Relaxed structures from a DFT study of a free-standing (100) film of 6 cation layers cut from monoclinic (P21/c) ZrO2; at +3% biaxial strain, bare

They can include metastable forms, forms that only their symmetry keeps from distorting, and reference structures, such as a clean host or a free molecule. Many lattices were held, and may come from another functional. Learned potentials proposed many of the starting structures, and made any amorphous part.

A bulk crystal (ZrO2), relaxed in r2SCAN+rVV10 with the lattice of the film's plane held:
{"group": "P2_1/c", "cell": {"a": 5.015, "b": 5.391, "c": 5.45, "beta": 99.2}, "sites": [["O", "4e", 0.07, 0.1644, 0.8455], ["O", "4e", 0.447, 0.7394, 0.9727], ["Zr", "4e", 0.2779, 0.0469, 0.2127]]}

A film (24 O and 12 Zr atoms), relaxed in r2SCAN+rVV10:
36
Lattice="5.3906 0 0 0 5.45 0 0 0 28.1" pbc="T T F"
O 1.068 1.598 7.014
O 1.626 4.323 7.014
Zr 2.278 0.476 8.047
Zr 0.415 3.201 8.047
O 3.971 1.72 8.77
O 4.113 4.446 8.77
O 1.4 1.973 9.47
O 1.293 4.698 9.47
Zr 5.09 0.508 10.197
Zr 2.994 3.233 10.197
O 4.499 2.326 11.221
O 3.586 5.05 11.222
O 0.869 0.541 11.934
O 1.823 3.266 11.933
Zr 0.273 2.374 12.953
Zr 2.42 5.099 12.953
O 3.98 0.92 13.783
O 4.104 3.646 13.783
O 1.408 1.149 14.318
O 1.285 3.874 14.319
Zr 2.969 2.421 15.148
Zr 5.116 5.146 15.148
O 4.52 1.529 16.167
O 3.565 4.253 16.168
O 1.804 2.467 16.88
O 0.889 5.192 16.881
Zr 0.299 1.559 17.905
Zr 2.395 4.284 17.905
O 3.988 0.098 18.631
O 4.096 2.823 18.631
O 1.418 0.348 19.332
O 1.276 3.073 19.332
Zr 3.11 1.599 20.054
Zr 4.974 4.324 20.054
O 4.323 0.477 21.086
O 3.761 3.202 21.086
